Relaxed structures: P4/nmm ZrS(001) on Fm-3m Cu(110)

5 cells of ZrS(001) on 7 of Cu(110), with [100] along [001]; the film is strained by −0.6% and −1.6% in the plane and +1.7% along its normal. The learned potential PET-MAD placed the film on the substrate, for up to three pairs of terminations. DFT then relaxed up to 6 Å on each side of the interface, with the rest of the substrate held and the rest of the film rigid, and the same atoms of each slab alone.

The interface (70 Cu, 30 S and 30 Zr atoms), relaxed in r2SCAN+rVV10:
130
Lattice="0 3.5694 0 -17.6675 0 0 0 0 40.96" pbc="T T F"
Cu -16.402 1.783 6.518
Cu -13.878 1.783 6.518
Cu -11.354 1.783 6.518
Cu -8.83 1.783 6.518
Cu -6.306 1.783 6.518
Cu -3.782 1.783 6.518
Cu -1.258 1.783 6.518
Cu -17.663 3.568 7.653
Cu -15.14 3.568 7.653
Cu -12.616 3.568 7.653
Cu -10.092 3.568 7.653
Cu -7.568 3.568 7.653
Cu -5.044 3.568 7.653
Cu -2.52 3.568 7.653
Cu -16.401 1.785 8.95
Cu -13.877 1.785 8.95
Cu -11.353 1.785 8.95
Cu -8.829 1.785 8.95
Cu -6.305 1.785 8.95
Cu -3.781 1.785 8.95
Cu -1.257 1.785 8.95
Cu -15.142 0 10.185
Cu -12.618 0 10.185
Cu -10.094 0 10.185
Cu -7.57 0 10.185
Cu -5.046 0 10.185
Cu -2.523 0 10.185
Cu 0.001 0 10.185
Cu -16.406 1.785 11.424
Cu -13.882 1.785 11.424
Cu -11.358 1.785 11.424
Cu -8.834 1.785 11.424
Cu -6.31 1.785 11.424
Cu -3.786 1.785 11.424
Cu -1.262 1.785 11.424
Cu -15.146 0.002 12.684
Cu -12.619 0.002 12.685
Cu -10.096 0.002 12.684
Cu -7.573 0.002 12.684
Cu -5.049 0.003 12.692
Cu -2.525 0.002 12.683
Cu -0.002 0.002 12.683
Cu -16.408 1.789 13.93
Cu -13.883 1.789 13.925
Cu -11.359 1.789 13.931
Cu -8.836 1.79 13.93
Cu -6.31 1.79 13.934
Cu -3.789 1.79 13.932
Cu -1.263 1.79 13.928
Cu -15.145 0.007 15.184
Cu -12.623 0.007 15.187
Cu -10.101 0.007 15.181
Cu -7.57 0.008 15.18
Cu -5.05 0.009 15.207
Cu -2.529 0.008 15.178
Cu 0.001 0.007 15.18
Cu -13.884 1.795 16.441
Cu -16.389 1.792 16.467
Cu -11.383 1.793 16.47
Cu -8.835 1.791 16.459
Cu -6.291 1.796 16.471
Cu -3.804 1.796 16.464
Cu -1.267 1.792 16.458
Cu -7.61 0.005 17.619
Cu -2.485 0.007 17.62
Cu -10.096 3.567 17.623
Cu -0.003 3.567 17.624
Cu -15.166 0.009 17.653
Cu -12.613 0.01 17.663
Cu -5.047 0.014 17.713
S -13.92 0.084 19.596
S -6.826 0.087 19.705
S -3.375 0.086 19.671
S -17.47 0.09 19.831
S -10.39 0.09 19.82
Zr -15.675 1.867 20.235
Zr -12.175 1.867 20.248
Zr -8.597 1.87 20.248
Zr -1.603 1.869 20.236
Zr -5.097 1.865 20.301
Zr -13.929 0.093 22.301
Zr -3.328 0.093 22.35
Zr -17.459 0.093 22.398
Zr -10.399 0.093 22.399
Zr -6.863 0.093 22.367
S -15.681 1.878 22.923
S -12.177 1.878 22.933
S -8.626 1.878 22.92
S -1.566 1.878 22.914
S -5.093 1.878 22.97
S -17.462 0.099 25.21
S -13.929 0.099 25.21
S -10.395 0.099 25.21
S -6.862 0.099 25.21
S -3.328 0.099 25.21
Zr -15.695 1.884 25.884
Zr -12.162 1.884 25.884
Zr -8.629 1.884 25.884
Zr -5.095 1.884 25.884
Zr -1.562 1.884 25.884
Zr -17.462 0.099 27.924
Zr -13.929 0.099 27.924
Zr -10.395 0.099 27.924
Zr -6.862 0.099 27.924
Zr -3.328 0.099 27.924
S -15.696 1.883 28.599
S -12.162 1.883 28.599
S -8.629 1.883 28.599
S -5.095 1.883 28.599
S -1.562 1.883 28.599
S -17.462 0.091 30.947
S -13.929 0.091 30.947
S -10.395 0.091 30.947
S -6.862 0.091 30.947
S -3.328 0.091 30.947
Zr -15.696 1.875 31.697
Zr -12.162 1.875 31.697
Zr -8.629 1.875 31.697
Zr -5.096 1.875 31.697
Zr -1.562 1.875 31.697
Zr -17.466 0.091 33.626
Zr -13.932 0.091 33.626
Zr -10.399 0.091 33.626
Zr -6.865 0.091 33.626
Zr -3.332 0.091 33.626
S -15.7 1.876 34.376
S -12.166 1.876 34.376
S -8.633 1.876 34.376
S -5.099 1.876 34.376
S -1.566 1.876 34.376

The strained slab of P4/nmm ZrS(001) alone (30 S and 30 Zr atoms), relaxed in r2SCAN+rVV10:
60
Lattice="0 3.5694 0 -17.6675 0 0 0 0 28" pbc="T T F"
S -17.463 0.156 6.707
S -13.929 0.156 6.707
S -10.396 0.156 6.707
S -6.862 0.156 6.707
S -3.329 0.156 6.707
Zr -15.697 1.941 7.447
Zr -12.163 1.941 7.447
Zr -8.63 1.941 7.447
Zr -5.096 1.941 7.447
Zr -1.563 1.941 7.447
Zr -17.457 0.155 9.445
Zr -13.923 0.155 9.445
Zr -10.39 0.155 9.445
Zr -6.856 0.155 9.445
Zr -3.323 0.155 9.445
S -15.69 1.939 10.061
S -12.157 1.939 10.061
S -8.623 1.939 10.061
S -5.09 1.939 10.061
S -1.556 1.939 10.061
S -17.458 0.145 12.306
S -13.925 0.145 12.306
S -10.391 0.145 12.306
S -6.857 0.145 12.306
S -3.324 0.145 12.306
Zr -15.691 1.93 12.98
Zr -12.158 1.93 12.98
Zr -8.624 1.93 12.98
Zr -5.091 1.93 12.98
Zr -1.557 1.93 12.98
Zr -17.458 0.144 15.02
Zr -13.925 0.144 15.02
Zr -10.391 0.144 15.02
Zr -6.857 0.144 15.02
Zr -3.324 0.144 15.02
S -15.691 1.929 15.695
S -12.158 1.929 15.695
S -8.624 1.929 15.695
S -5.091 1.929 15.695
S -1.557 1.929 15.695
S -17.458 0.136 18.042
S -13.924 0.136 18.042
S -10.391 0.136 18.042
S -6.857 0.136 18.042
S -3.324 0.136 18.042
Zr -15.692 1.921 18.793
Zr -12.158 1.921 18.793
Zr -8.625 1.921 18.793
Zr -5.091 1.921 18.793
Zr -1.558 1.921 18.793
Zr -17.461 0.136 20.722
Zr -13.928 0.136 20.722
Zr -10.394 0.136 20.722
Zr -6.861 0.136 20.722
Zr -3.327 0.136 20.722
S -15.695 1.922 21.471
S -12.162 1.922 21.471
S -8.628 1.922 21.471
S -5.095 1.922 21.471
S -1.561 1.922 21.471
